Relaxed surfaces of ReInO4 (I41/a)

Miller indices refer to the conventional cell with roughly a = 5.7 Å, c = 12.8 Å. A slab's termination, or an adsorbate's site, needn't be the most stable one. Unless it was free, the lattice is the bulk crystal's, which may come from another functional.

A (213) slab (10 In, 40 O and 10 Re atoms), relaxed in r2SCAN:
60
Lattice="7.4843 0 0 2.2425 12.7595 0 0 0 26.237" pbc="T T F"
O 1.569 1.345 7.348
O 6.779 10.69 7.918
In 4.147 10.105 8.002
O 9.459 11.597 8.006
O 5.096 0.673 8.259
Re 7.863 11.824 8.627
Re 1.788 1.074 9.01
O 4.589 12.192 9.261
In 5.556 2.865 9.459
O 1.636 8.996 9.513
O 2.942 2.238 9.601
O 0.262 1.323 9.825
In 1.919 5.067 10.223
O 7.058 6.626 10.219
O 4.886 8.411 10.166
O 4.442 5.606 10.322
O 7.853 11.636 10.367
Re 5.473 6.915 10.816
Re 1.722 8.862 11.22
O 2.329 7.273 11.623
O 4.901 1.949 11.811
O 2.771 10.108 11.811
In 5.69 10.827 11.787
O 7.63 9.063 11.944
O 6.946 4.104 11.95
O 2.331 0.778 12.066
In 7.149 0.011 12.236
O 2.636 3.641 12.228
Re 3.344 2.087 12.584
O 5.484 6.994 12.561
Re 7.139 3.963 13.653
O 7.242 11.815 13.676
O 7.848 2.409 14.009
In 3.335 6.039 14.001
O 8.152 5.271 14.171
O 3.538 1.945 14.287
O 5.096 9.746 14.293
O 5.583 4.101 14.426
In 7.036 7.982 14.45
O 2.471 8.702 14.426
O 2.913 11.536 14.614
Re 3.52 9.947 15.017
Re 7.253 11.894 15.421
O 6.042 0.443 15.915
O 4.873 7.173 15.87
In 1.081 0.983 16.014
O 5.668 12.183 16.018
O 7.84 10.398 16.071
O 2.737 4.727 16.412
O 7.541 3.812 16.636
O 3.606 9.813 16.724
In 4.927 3.185 16.778
O 8.137 6.617 16.976
Re 1.212 4.976 17.226
Re 4.863 6.985 17.61
O 5.388 5.376 17.978
O 3.267 7.212 18.231
In 8.579 8.704 18.235
O 5.948 8.119 18.319
O 1.431 4.705 18.889

A (112) slab (8 In, 32 O and 8 Re atoms), relaxed in r2SCAN:
48
Lattice="7.4843 0 0 0 8.1935 0 0 0 28.1943" pbc="T T F"
O 1.471 1.044 7.433
O 4.93 0.573 8.386
O 7.122 7.016 8.547
In 5.41 3.037 8.914
In 1.789 5.544 8.933
O 4.494 6.014 8.893
Re 1.703 1.198 9.108
Re 5.549 7.356 9.175
O 2.886 2.446 9.372
O 0.187 1.668 9.845
O 2.236 7.857 9.765
O 6.993 4.973 10.648
O 5.628 7.681 10.886
O 2.658 4.561 11.418
O 4.884 2.785 11.493
O 2.289 1.779 12.105
Re 3.332 3.165 12.198
In 7.095 1.178 12.44
Re 7.08 5.254 12.353
In 3.37 7.232 12.515
O 0.631 6.613 12.649
O 5.5 5.574 13.011
O 0.222 3.829 13.11
O 3.534 3.525 13.875
O 4.707 0.572 14.319
O 0.535 0.268 15.084
O 2.741 6.716 15.183
O 0.125 5.677 15.545
In 4.872 5.058 15.679
In 1.146 2.919 15.755
Re 1.161 7.036 15.841
Re 4.91 0.932 15.996
O 5.952 2.317 16.089
O 3.357 1.312 16.701
O 5.583 7.729 16.776
O 2.614 4.609 17.309
O 1.248 7.318 17.547
O 0.57 2.428 18.349
O 6.005 4.434 18.43
O 5.355 1.65 18.822
Re 2.692 4.934 19.019
Re 6.538 2.899 19.086
In 2.831 1.059 19.281
O 3.748 6.276 19.301
In 6.452 6.746 19.261
O 1.12 5.274 19.647
O 3.311 3.524 19.809
O 6.771 3.053 20.761

A (101) slab (4 In, 16 O and 4 Re atoms), relaxed in r2SCAN with the first 12 atoms held:
24
Lattice="5.7937 0 0 -2.8968 6.9009 0 0 0 23.7224" pbc="T T F"
O 5.58 0.185 9.652
Re 1.448 5.89 9.889
O -0.731 3.424 10.109
O 2.165 4.477 10.596
O 0.214 6.484 10.954
In 1.448 1.832 11.204
In -1.448 4.674 12.518
O 5.58 0.022 12.769
O 3.628 2.028 13.126
O 0.731 3.082 13.613
Re 4.345 0.616 13.833
O 0.214 6.321 14.07
In 1.341 0.207 7.499
O -0.408 2.422 7.5
O 3.641 4.596 7.949
O 0.706 5.553 8.373
Re 4.26 3.114 8.6
O 2.956 1.977 8.841
O 2.837 4.528 14.881
Re 1.534 3.392 15.123
O 5.088 0.952 15.35
O 2.153 1.91 15.773
O 0.408 4.084 16.222
In -1.341 6.299 16.223

A (114) slab (10 In, 40 O and 10 Re atoms), relaxed in r2SCAN:
60
Lattice="8.1935 0 0 4.0967 10.3133 0 0 0 28.9582" pbc="T T F"
O 7.262 8.924 7.322
Re 6.966 8.642 8.971
In 10.874 8.844 8.988
O 6.378 7.023 9.159
O 3.638 1.591 9.353
O 5.744 9.763 9.537
O 6.357 0.907 9.761
O 2.847 5.941 9.782
O 8.492 8.801 9.821
In 1.152 1.914 9.98
O 5.461 3.595 10.096
Re 5.048 1.925 10.294
In 6.886 5.45 11.07
Re 2.965 5.482 11.428
O 3.623 8.776 11.358
O 2.562 3.793 11.605
O 4.673 1.564 11.945
O 6.393 8.208 11.933
O 4.59 5.765 12.009
O 1.309 0.546 12.195
O 7.397 2.697 12.191
O 10.035 6.443 12.324
Re 5.012 9.168 12.339
In 9.126 8.938 12.795
Re 7.026 2.32 13.831
In 2.879 2.357 13.947
O 6.642 0.626 13.962
O 4.625 8.819 13.982
O 7.937 5.528 14.196
O 5.685 3.325 14.33
O 2.509 4.832 14.628
O 8.45 2.629 14.763
In 5.314 5.8 15.011
O 9.745 7.531 14.996
O 7.665 9.651 14.976
Re 9.361 5.837 15.127
In 11.358 9.533 16.163
O 6.352 1.714 16.634
Re 7.278 9.302 16.62
O 8.99 5.461 16.768
O 6.884 7.611 16.763
O 3.604 2.393 16.949
O 3.52 6.593 17.014
O 5.897 10.263 17.025
O 5.631 4.364 17.353
Re 5.228 2.675 17.531
O 8.667 9.694 17.6
In 1.307 2.707 17.888
Re 3.145 6.232 18.664
O 2.732 4.562 18.862
In 7.042 6.243 18.978
O 11.991 9.669 19.137
O 5.347 2.216 19.177
O 10.03 7.25 19.197
O 6.546 8.708 19.421
O 4.555 6.567 19.606
O 1.816 1.134 19.799
In 9.61 9.627 19.97
Re 5.324 9.829 19.987
O 5.028 9.547 21.637

A (114) slab (16 In, 64 O and 16 Re atoms), relaxed in r2SCAN:
96
Lattice="8.1935 0 0 4.0967 10.3133 0 0 0 36.4223" pbc="T T F"
O 7.422 8.787 7.354
Re 7.115 8.524 9.004
In 11.007 8.695 8.954
O 6.482 6.924 9.204
O 3.762 1.533 9.356
O 5.928 9.679 9.568
O 6.454 0.829 9.849
O 2.905 6.142 9.767
O 8.646 8.647 9.858
In 1.246 1.783 9.979
O 5.596 3.527 10.123
Re 5.149 1.866 10.332
In 7.004 5.342 11.132
O 3.774 8.633 11.313
O 2.644 3.846 11.404
Re 3.048 5.533 11.373
O 4.724 1.52 11.979
O 4.678 5.733 11.97
O 6.533 8.144 12.008
O 1.336 0.441 12.244
O 7.446 2.634 12.31
O 10.135 6.397 12.38
Re 5.098 9.05 12.367
In 9.16 8.888 12.733
Re 7.075 2.235 13.946
In 2.964 2.282 13.899
O 4.628 8.669 13.98
O 6.671 0.551 14.082
O 7.897 5.41 14.172
O 5.73 3.201 14.489
O 7.494 9.782 14.674
O 2.449 4.824 14.754
O 8.488 2.529 14.91
In 5.147 5.758 15.103
O 9.59 7.466 15.096
Re 9.245 5.762 15.19
Re 7.155 9.322 16.315
In 11.223 9.356 16.304
O 6.73 7.641 16.398
O 3.748 2.215 16.574
O 8.81 5.33 16.815
O 5.813 10.256 16.888
O 6.509 1.667 17.047
O 3.43 6.514 17.231
O 8.566 9.599 17.284
O 5.483 4.291 17.399
Re 5.13 2.594 17.549
In 1.029 2.554 17.601
In 7.164 6.152 18.821
Re 3.064 6.113 18.873
O 2.711 4.416 19.024
O 11.918 9.421 19.139
O 4.763 2.193 19.192
O 9.877 7.04 19.375
O 6.477 8.764 19.534
O 7.577 3.376 19.607
O 4.446 6.492 19.848
O 1.464 1.065 20.025
Re 5.135 9.697 20.108
In 9.261 9.664 20.118
Re 7.142 2.945 21.232
O 6.797 1.24 21.327
In 3.047 2.948 21.319
O 7.899 6.178 21.512
O 5.744 3.883 21.668
O 4.797 9.238 21.748
O 2.464 5.506 21.933
O 8.49 3.296 22.25
O 9.716 8.155 22.34
O 3.566 0.037 22.443
In 5.23 6.425 22.523
Re 9.312 6.471 22.476
In 11.324 10.131 23.69
O 6.252 2.309 24.042
O 8.941 6.073 24.112
Re 7.192 9.97 24.055
O 6.858 8.265 24.178
O 1.661 0.562 24.414
O 3.47 7.186 24.443
O 3.516 2.974 24.453
Re 5.145 3.174 25.05
O 5.55 4.861 25.018
O 4.42 0.073 25.11
In 9.383 3.364 25.29
Re 3.045 6.841 26.09
O 2.597 5.18 26.299
In 6.947 6.924 26.444
O 7.741 0.059 26.565
O 9.933 7.878 26.573
O 5.289 2.565 26.656
O 6.362 9.34 26.854
O 4.432 7.174 27.066
O 1.711 1.782 27.218
Re 1.078 0.183 27.418
In 5.38 0.011 27.468
O 4.869 10.232 29.069

A (123) slab (10 In, 40 O and 10 Re atoms), relaxed in r2SCAN with the first 24 atoms held:
60
Lattice="7.4843 0 0 -2.2425 12.7595 0 0 0 26.9442" pbc="T T F"
Re 5.992 6.314 11.546
O 0.669 8.806 11.49
O 4.967 4.923 11.692
O -0.062 12.347 11.663
In 2.25 4.341 12.096
O 2.874 7.185 12.181
In 5.992 2.368 12.646
O 3.125 12.284 12.562
O 3.275 1.787 13.05
O 6.061 7.122 13.079
Re 2.25 0.395 13.197
O 5.329 10.664 13.253
O 0.669 0.913 13.691
Re 3.749 11.182 13.747
O -0.062 4.455 13.865
O 2.724 9.79 13.894
In 0.007 9.209 14.298
O 0.631 12.053 14.382
O 3.125 4.392 14.763
In 3.749 7.236 14.848
O 1.032 6.655 15.252
O 3.818 11.99 15.281
Re 0.007 5.263 15.398
O 5.329 2.771 15.454
O 4.28 2.882 7.333
O 0.181 2.725 8.329
In 0.624 5.314 8.381
Re 4.425 3.512 8.904
O 5.604 4.78 8.877
O 2.345 1.051 9.011
O 2.875 4.148 9.406
O 7.181 0.179 9.49
Re 0.752 1.551 9.461
O 2.148 7.521 9.479
In 2.208 12.533 9.825
O 4.924 2.226 9.997
O 5.362 7.453 10.41
In -1.689 10.11 10.517
O 3.319 9.682 10.88
O 0.771 2.288 11.039
O 0.082 5.79 11.004
Re 2.26 8.298 11.004
Re 3.739 3.279 15.941
O 5.917 5.787 15.941
O 5.227 9.289 15.905
O 2.679 1.895 16.064
In 0.203 1.467 16.427
O 0.637 4.124 16.534
O 1.075 9.352 16.947
In 1.548 11.803 17.119
O 3.85 4.056 17.466
O 3.124 7.429 17.539
Re 5.247 10.026 17.483
O -1.183 11.399 17.454
O 3.654 10.526 17.933
Re 1.574 8.065 18.04
O 0.395 6.797 18.067
In 5.375 6.263 18.563
O 5.818 8.852 18.615
O 1.719 8.695 19.611

A (001) slab (4 In, 16 O and 4 Re atoms), relaxed in r2SCAN:
24
Lattice="5.7937 0 0 0 5.7937 0 0 0 25.8861" pbc="T T F"
O 3.637 3.159 7.383
O 2.157 5.532 7.383
In 0 1.448 8.325
Re 2.897 4.345 8.378
O 1.655 3.579 9.348
O 4.139 5.111 9.348
O 1.62 0.752 10.32
O 4.174 2.145 10.32
Re 2.897 1.448 11.284
In 0 4.345 11.355
O 3.573 0.216 12.288
O 2.221 2.681 12.288
O 0.676 0.216 13.599
O 5.118 2.681 13.599
In 2.897 4.345 14.531
Re 0 1.448 14.602
O 4.517 0.752 15.566
O 1.277 2.145 15.566
O 4.551 3.579 16.538
O 1.242 5.111 16.538
Re 0 4.345 17.509
In 2.897 1.448 17.561
O 0.74 3.159 18.503
O 5.054 5.532 18.503

A (114) slab (10 In, 40 O and 10 Re atoms), relaxed in r2SCAN:
60
Lattice="8.1935 0 0 4.0967 10.3133 0 0 0 27.7267" pbc="T T F"
O 3.37 1.378 7.837
O 3.247 5.747 7.934
O 6.107 0.771 8.09
In 1.024 1.985 8.273
O 5.27 3.453 8.274
Re 4.857 1.808 8.626
In 6.817 5.304 9.361
O 2.414 3.648 9.615
Re 3.019 5.289 9.553
O 3.652 8.618 10.066
O 1.43 0.443 10.227
O 10.023 6.34 10.248
O 6.398 8.05 10.255
O 4.66 1.593 10.351
O 7.324 2.819 10.368
O 4.546 5.414 10.414
In 9.358 8.817 10.768
Re 5.151 9.128 10.755
O 7.807 5.442 11.931
Re 6.995 2.336 12.002
O 6.777 0.618 12.119
In 2.973 2.092 12.127
O 5.019 9.072 12.478
O 5.611 3.2 12.626
O 2.346 4.793 12.673
O 8.388 2.723 12.94
Re 9.117 5.738 13.032
O 9.534 7.422 12.968
O 7.816 9.895 13.109
In 4.931 5.659 13.249
In 11.456 9.557 14.477
O 8.571 5.321 14.618
Re 7.27 9.478 14.695
O 3.902 2.179 14.787
O 6.852 7.793 14.758
O 1.751 0.11 15.054
O 6.679 1.703 15.101
O 3.174 6.144 15.249
In 1.124 2.81 15.6
O 5.513 4.285 15.607
Re 5.296 2.567 15.725
O 8.579 9.773 15.796
Re 3.043 6.088 16.972
In 7.029 6.399 16.959
O 11.841 9.802 17.313
O 4.967 2.083 17.359
O 7.63 3.309 17.376
O 2.667 4.459 17.5
O 9.989 7.166 17.472
O 6.364 8.876 17.479
O 4.542 6.598 17.661
O 1.683 1.255 18.112
Re 5.174 9.927 18.174
In 9.57 9.912 18.366
Re 7.433 3.095 19.101
O 7.02 1.449 19.453
In 3.073 2.917 19.454
O 6.184 4.132 19.637
O 4.946 9.469 19.793
O 8.92 3.525 19.89

A (114) slab (16 In, 64 O and 16 Re atoms), relaxed in r2SCAN:
96
Lattice="8.1935 0 0 4.0967 10.3133 0 0 0 35.1908" pbc="T T F"
O 3.347 1.401 7.814
O 3.197 5.742 7.933
O 6.071 0.734 8.062
In 1.006 1.953 8.335
O 5.303 3.434 8.275
Re 4.844 1.792 8.605
In 6.796 5.21 9.358
O 2.415 3.634 9.62
Re 3 5.283 9.556
O 3.687 8.584 9.958
O 6.427 8.03 10.237
O 1.431 0.411 10.293
O 4.65 1.563 10.324
O 10.003 6.319 10.273
O 4.542 5.41 10.385
O 7.371 2.842 10.457
In 9.373 8.803 10.698
Re 5.149 9.07 10.737
O 6.777 0.554 12.065
In 2.989 2.115 12.123
Re 7.013 2.27 12.06
O 7.826 5.414 12.172
O 4.939 8.912 12.448
O 5.608 3.091 12.686
O 2.401 4.829 12.708
O 7.696 9.902 12.924
O 9.607 7.467 12.993
O 8.375 2.599 13.068
Re 9.21 5.777 13.151
In 5.103 5.694 13.279
O 6.824 7.656 14.475
Re 7.212 9.345 14.495
In 11.332 9.353 14.47
O 3.726 2.162 14.84
O 8.833 5.404 14.799
O 5.82 10.237 15.032
O 6.493 1.617 15.241
O 3.48 6.577 15.346
O 5.471 4.241 15.603
O 8.542 9.575 15.584
In 1.033 2.545 15.719
Re 5.13 2.545 15.778
In 7.191 6.155 16.941
O 2.683 4.424 17.042
Re 3.065 6.114 16.965
O 3.771 9.34 17.193
O 4.792 2.139 17.43
O 9.873 7.029 17.475
O 6.514 8.737 17.716
O 7.499 3.313 17.761
O 4.423 6.425 17.998
O 1.414 1.028 18.149
Re 5.128 9.651 18.225
In 9.195 9.61 18.25
Re 7.161 2.907 19.412
In 3.064 2.907 19.472
O 6.819 1.211 19.587
O 7.845 6.19 19.606
O 4.713 9.188 19.844
O 5.797 3.834 19.95
O 2.374 5.528 20.159
O 3.457 0.048 20.392
O 8.565 3.29 20.351
In 5.055 6.412 20.721
Re 9.175 6.42 20.696
O 9.562 8.109 20.716
In 11.284 10.072 21.912
Re 7.177 9.988 22.04
O 3.915 2.852 22.123
O 6.78 8.298 22.198
O 8.691 5.863 22.267
O 1.696 0.623 22.483
O 6.682 2.361 22.505
O 3.255 6.853 22.742
O 4.464 0.038 23.019
Re 5.278 3.182 23.131
In 9.302 3.337 23.068
O 5.513 4.898 23.126
Re 3.045 6.695 24.454
In 7.014 6.962 24.493
O 4.919 2.61 24.734
O 7.748 0.042 24.806
O 7.64 3.889 24.867
O 2.666 5.041 24.897
O 6.384 9.446 24.917
O 9.96 7.735 24.954
O 4.507 7.181 25.232
Re 1.097 0.169 25.635
O 1.682 1.818 25.571
In 5.495 0.242 25.833
Re 7.446 3.659 26.586
O 6.987 2.018 26.916
In 3.091 3.499 26.856
O 6.219 4.718 27.129
O 4.996 10.023 27.258
O 8.943 4.051 27.377

A (116) slab (12 In, 48 O and 12 Re atoms), relaxed in r2SCAN with the first 36 atoms held:
72
Lattice="8.1935 0 0 0 13.7942 0 0 0 28.6904" pbc="T T F"
O 4.453 4.589 11.669
O 6.501 6.941 11.773
O 0.658 10.583 12.129
O 6.803 12.935 12.234
In 3.073 0.818 12.485
Re 7.169 0.818 12.485
In 1.024 7.715 12.485
Re 5.121 7.715 12.485
O 5.487 9.392 12.736
O 3.439 11.744 12.841
O 5.789 1.591 13.197
O 7.838 3.943 13.301
O 0.356 0.939 13.529
O 2.404 3.291 13.634
O 4.755 6.932 13.99
O 2.706 9.285 14.094
Re 1.024 4.065 14.345
In 5.121 4.065 14.345
Re 3.073 10.962 14.345
In 7.169 10.962 14.345
O 1.39 5.742 14.597
O 7.535 8.094 14.701
O 1.692 11.735 15.057
O 3.741 0.293 15.161
O 4.453 11.083 15.389
O 6.501 13.435 15.494
O 0.658 3.282 15.85
O 6.803 5.635 15.954
In 1.024 0.414 16.205
Re 5.121 0.414 16.205
In 3.073 7.312 16.205
Re 7.169 7.312 16.205
O 5.487 2.092 16.457
O 3.439 4.444 16.561
O 5.789 8.085 16.917
O 7.838 10.437 17.021
O 7.537 8.654 7.361
O 6.7 6.435 8.803
Re 7.252 8.059 8.927
In 3.009 8.138 8.958
O 3.216 5.439 9.261
O 7.948 11.292 9.585
O 6.013 9.03 9.707
O 0.583 8.077 9.81
O 2.473 10.524 9.959
In 5.499 11.363 10.328
O 2.585 2.938 10.372
Re 2.976 4.567 10.729
Re 1.12 11.365 10.653
In 7.071 4.477 10.76
O 1.527 13.015 10.942
O 7.489 1.59 10.987
O 3.741 7.603 11.422
O 1.629 5.3 11.567
O 2.468 9.726 17.123
O 0.356 7.424 17.268
O 2.57 2.011 17.748
O 4.801 13.437 17.703
In 5.219 10.55 17.931
Re 2.977 3.661 18.037
Re 1.121 10.459 17.962
O 1.512 12.089 18.319
In 6.791 3.663 18.362
O 1.623 4.502 18.731
O 3.513 6.949 18.881
O 6.278 5.996 18.983
O 4.342 3.734 19.105
O 0.881 9.587 19.429
In 1.088 6.888 19.732
Re 5.039 6.967 19.763
O 5.59 8.591 19.888
O 4.753 6.372 21.329

A (116) slab (12 In, 48 O and 12 Re atoms), relaxed in r2SCAN with the first 28 atoms held:
72
Lattice="8.1935 0 0 0 13.7942 0 0 0 26.8302" pbc="T T F"
O 1.692 5.241 11.337
O 3.741 7.593 11.441
O 4.453 4.589 11.669
O 6.501 6.941 11.773
O 0.658 10.583 12.129
O 6.803 12.935 12.234
In 3.073 0.818 12.485
Re 7.169 0.818 12.485
In 1.024 7.715 12.485
Re 5.121 7.715 12.485
O 5.487 9.392 12.736
O 3.439 11.744 12.841
O 5.789 1.591 13.197
O 7.838 3.943 13.301
O 0.356 0.939 13.529
O 2.404 3.291 13.634
O 4.755 6.932 13.99
O 2.706 9.285 14.094
Re 1.024 4.065 14.345
In 5.121 4.065 14.345
Re 3.073 10.962 14.345
In 7.169 10.962 14.345
O 1.39 5.742 14.597
O 7.535 8.094 14.701
O 1.692 11.735 15.057
O 3.741 0.293 15.161
O 4.453 11.083 15.389
O 6.501 13.435 15.494
O 7.535 8.603 7.353
O 3.545 1.089 8.043
O 6.302 0.56 8.169
O 6.721 6.363 8.786
In 1.056 1.195 8.917
Re 7.212 8.016 8.916
Re 4.981 1.278 8.988
In 3.026 8.101 8.981
O 3.35 5.258 9.147
O 5.321 2.963 9.262
O 8.019 11.113 9.515
O 5.905 8.929 9.632
O 0.508 8.096 9.856
O 2.532 10.415 10.009
O 2.593 2.778 10.366
O 4.746 0.438 10.503
In 6.941 4.473 10.513
Re 3.051 4.448 10.629
Re 1.14 11.273 10.609
In 5.337 11.365 10.606
O 1.514 12.972 10.73
O 7.575 1.569 10.973
O 0.619 3.314 15.857
O 6.68 5.704 16.101
Re 5.143 0.434 16.201
In 2.857 7.311 16.224
Re 7.053 7.403 16.221
In 1.252 0.409 16.317
O 3.447 4.444 16.327
O 5.6 2.104 16.464
O 5.662 8.261 16.821
O 7.685 10.581 16.974
O 2.288 9.747 17.199
O 0.174 7.563 17.315
O 2.872 1.919 17.569
O 4.843 13.418 17.684
Re 3.213 3.604 17.843
In 5.168 10.575 17.849
In 7.138 3.687 17.914
Re 0.981 10.66 17.914
O 1.472 12.313 18.044
O 1.891 4.322 18.661
O 4.648 3.793 18.787
O 0.658 10.074 19.477

A (105) slab (16 In, 64 O and 16 Re atoms), relaxed in r2SCAN:
96
Lattice="5.7937 0 0 -2.8968 15.7804 0 0 0 33.5701" pbc="T T F"
O -0.456 4.533 7.243
O 0.569 11.915 8.007
In -1.541 13.595 8.046
O 2.94 3.364 8.053
Re 4.256 4.375 8.544
O 1.72 9.478 8.818
O 3.658 5.941 9.021
Re 1.485 11.12 9.236
O 2.325 15.06 9.334
O 3.041 11.925 9.409
In 1.349 2.054 9.503
O 5.107 3.584 9.867
O 0.651 6.375 9.932
In -1.325 8.077 9.895
O -0.24 14.153 10.053
Re 1.166 15.034 10.609
O 0.586 11.206 10.719
O 2.117 4.075 10.82
O 3.612 0.89 10.989
Re 1.501 5.656 11.251
O 2.818 6.675 11.75
O 2.857 9.885 12.047
In -1.45 12.125 12.035
O 1.887 14.242 11.959
O 0.344 8.52 12.141
O 0.661 1.366 12.161
In 4.379 3.05 12.412
O 0.382 5.447 12.548
Re 1.484 9.473 13.027
O -0.807 14.834 12.995
Re 1.385 0.542 13.516
O 0.698 10.899 13.619
O 2.631 1.544 14.179
In 4.265 6.944 14.188
O 2.708 4.695 14.268
O 2.046 8.529 14.376
O 0.152 0.199 14.69
O 3.637 11.472 14.706
In 1.425 13.527 14.743
O 0.263 3.319 14.799
Re 1.465 4.393 15.436
O -0.821 9.236 15.834
O 0.707 5.899 15.853
Re -1.411 10.84 16.132
O -0.281 14.957 16.193
In 4.411 1.765 16.481
O -0.1 11.882 16.604
O 3.608 6.294 16.738
O 2.186 3.65 16.832
O 2.996 13.843 16.966
In 1.383 8.179 17.089
O 3.178 10.767 17.378
Re -1.486 14.885 17.438
O 0.821 0.708 17.736
O -0.707 4.045 17.717
Re 4.329 5.552 18.134
O -0.263 6.625 18.771
In 1.472 12.198 18.827
O -0.152 9.746 18.88
O -0.74 14.253 18.864
O 3.747 1.415 19.194
O 3.085 5.25 19.303
In 1.528 3.001 19.382
O 3.163 8.401 19.391
O 2.199 14.826 19.951
Re -1.385 9.402 20.055
Re 4.31 0.471 20.544
O 3.703 10.891 20.575
O -0.382 4.498 21.022
In 1.415 6.894 21.158
O 5.45 1.425 21.429
O -0.661 8.578 21.409
O 2.937 0.059 21.524
In -1.447 13.6 21.535
O 1.01 11.483 21.611
O 2.975 3.27 21.82
Re 4.293 4.289 22.32
O 2.182 9.054 22.581
O 3.677 5.87 22.75
O 2.311 14.518 22.852
Re 1.731 10.691 22.961
O 3.137 11.572 23.517
O -0.651 3.569 23.638
In 1.325 1.867 23.675
O 0.686 6.36 23.703
In -1.349 7.89 24.067
O 0.571 10.665 24.237
O -0.144 13.799 24.161
Re 1.412 14.605 24.334
O 2.136 4.003 24.549
O 4.074 0.466 24.753
Re 1.538 5.57 25.026
O 2.853 6.58 25.517
In -1.356 12.13 25.524
O 2.327 13.81 25.563
O 0.456 5.411 26.327

A (100) slab (8 In, 32 O and 8 Re atoms), relaxed in r2SCAN:
48
Lattice="5.7937 0 0 0 12.527 0 0 0 25.6801" pbc="T T F"
O 3.623 5.884 7.673
O 0.726 6.643 7.673
O 5.457 3.758 7.929
O 2.56 8.769 7.929
In 1.224 1.935 8.448
In 4.121 10.592 8.448
Re 4.233 4.696 8.725
Re 1.337 7.831 8.725
O 2.907 3.651 9.187
O 0.01 8.876 9.187
O 3.641 0.486 10.125
O 0.744 12.041 10.125
O 4.886 5.465 10.155
O 1.989 7.062 10.155
O 5.636 2.433 10.553
O 2.739 10.094 10.553
Re 4.415 1.45 11.327
Re 1.518 11.077 11.327
In 1.297 4.76 11.507
In 4.193 7.767 11.507
O 3.232 2.453 12.087
O 0.335 10.074 12.087
O 5.167 0.467 12.55
O 2.27 12.06 12.55
O 3.524 5.797 13.13
O 0.627 6.73 13.13
O 5.459 3.81 13.594
O 2.562 8.717 13.594
In 1.6 1.504 14.173
In 4.497 11.023 14.173
Re 4.276 4.814 14.353
Re 1.379 7.713 14.353
O 3.055 3.83 15.127
O 0.158 8.697 15.127
O 3.804 0.798 15.525
O 0.907 11.729 15.525
O 5.05 5.778 15.555
O 2.153 6.749 15.555
O 5.784 2.613 16.493
O 2.887 9.914 16.493
Re 4.457 1.567 16.955
Re 1.56 10.96 16.955
In 1.673 4.329 17.232
In 4.569 8.198 17.232
O 3.233 2.505 17.751
O 0.337 10.022 17.751
O 5.068 0.379 18.007
O 2.171 12.148 18.007

A (103) slab (8 In, 32 O and 8 Re atoms), relaxed in r2SCAN with the first 20 atoms held:
48
Lattice="5.7937 0 0 -2.8968 10.7124 0 0 0 28.5723" pbc="T T F"
O 2.683 6.414 11.797
O 2.165 0.65 12.091
Re 1.448 2.228 12.169
O 2.683 3.386 12.549
O 0.214 5.251 12.636
Re 1.448 6.409 13.016
O 0.731 7.987 13.093
O 0.214 2.222 13.388
In 1.448 10.59 13.863
O -2.165 8.666 14.035
O 2.165 5.983 14.537
In 4.345 4.059 14.71
O 2.683 1.714 15.185
O -0.731 6.662 15.479
Re -1.448 8.24 15.556
O -0.214 9.398 15.937
O 0.214 0.551 16.023
Re 1.448 1.709 16.403
O 0.731 3.287 16.481
O 3.11 8.235 16.775
O 0.829 6.831 7.346
In 1.492 2.719 8.267
O 5.625 0.501 8.588
Re 1.446 6.691 8.922
O 2.043 5.051 9.137
O 2.746 7.808 9.143
O 0.327 9.913 9.297
O 3.465 2 9.62
Re 4.32 0.467 9.706
O 0.151 6.961 10.07
O 0.746 2.647 10.628
In 4.253 4.699 10.664
In -1.415 8.745 10.984
O 4.967 0.166 11.287
O 3.723 3.771 17.285
In 1.415 5.904 17.588
O 2.151 1.29 17.945
In 1.541 9.95 17.909
O -0.151 7.688 18.503
Re 4.37 3.47 18.866
O 5.226 1.936 18.952
O -0.327 4.736 19.275
O 3.047 6.841 19.429
O -2.043 9.598 19.436
Re -1.446 7.958 19.65
O 3.065 3.436 19.984
In 1.405 1.217 20.305
O -0.829 7.818 21.227

A (103) slab (12 In, 48 O and 12 Re atoms), relaxed in r2SCAN with the first 20 atoms held:
72
Lattice="5.7937 0 0 -2.8968 10.7124 0 0 0 35.3473" pbc="T T F"
O 2.683 1.714 15.185
O -0.731 6.662 15.479
Re -1.448 8.24 15.556
O -0.214 9.398 15.937
O 0.214 0.551 16.023
Re 1.448 1.709 16.403
O 0.731 3.287 16.481
O 3.11 8.235 16.775
In 1.448 5.89 17.25
O 3.628 3.965 17.423
O 2.165 1.283 17.925
In 1.448 10.071 18.097
O -0.214 7.727 18.572
O 5.062 1.962 18.867
Re 4.345 3.54 18.944
O -0.214 4.698 19.324
O 3.11 6.563 19.411
Re -1.448 7.721 19.791
O -2.165 9.299 19.868
O 3.11 3.534 20.163
O 0.844 6.724 7.363
In 1.485 2.644 8.212
O 5.63 0.437 8.524
Re 1.488 6.602 8.93
O 2.829 7.682 9.102
O 2.039 4.949 9.174
O 0.328 9.853 9.22
Re 4.326 0.397 9.644
O 3.471 1.932 9.58
O 0.233 6.952 10.096
O 0.73 2.528 10.544
In 4.22 4.583 10.65
In -1.398 8.674 10.917
O 4.964 0.065 11.222
O 2.724 6.317 11.811
O 2.177 0.624 12.096
Re 1.465 2.193 12.094
O 2.712 3.373 12.387
O 0.21 5.249 12.663
Re 1.472 6.382 13.022
O 0.801 7.976 13.077
O 0.257 2.262 13.325
In 1.467 10.483 13.81
O -2.167 8.657 14.041
O 2.168 5.956 14.551
In 4.377 4.056 14.797
In 1.416 1.192 20.55
O 0.729 10.005 20.797
O -0.73 7.304 21.307
In 1.429 5.478 21.537
O -0.257 2.986 22.022
O 2.095 7.985 22.27
Re 1.425 9.579 22.325
O 5.584 0 22.684
O 3.082 1.875 22.961
Re 4.329 3.055 23.254
O 3.616 4.625 23.251
O 0.173 9.644 23.536
O 0.829 5.183 24.125
In -1.499 7.287 24.43
In 1.574 0.665 24.698
O -0.73 2.72 24.803
O 2.663 9.009 25.252
Re 1.467 4.852 25.703
O 2.322 3.317 25.767
O 2.569 6.108 26.128
O 3.755 0.299 26.173
O 0.067 8.28 26.246
Re 1.409 9.359 26.417
O 0.163 4.812 26.823
In 4.309 2.604 27.136
O 2.053 9.238 27.985
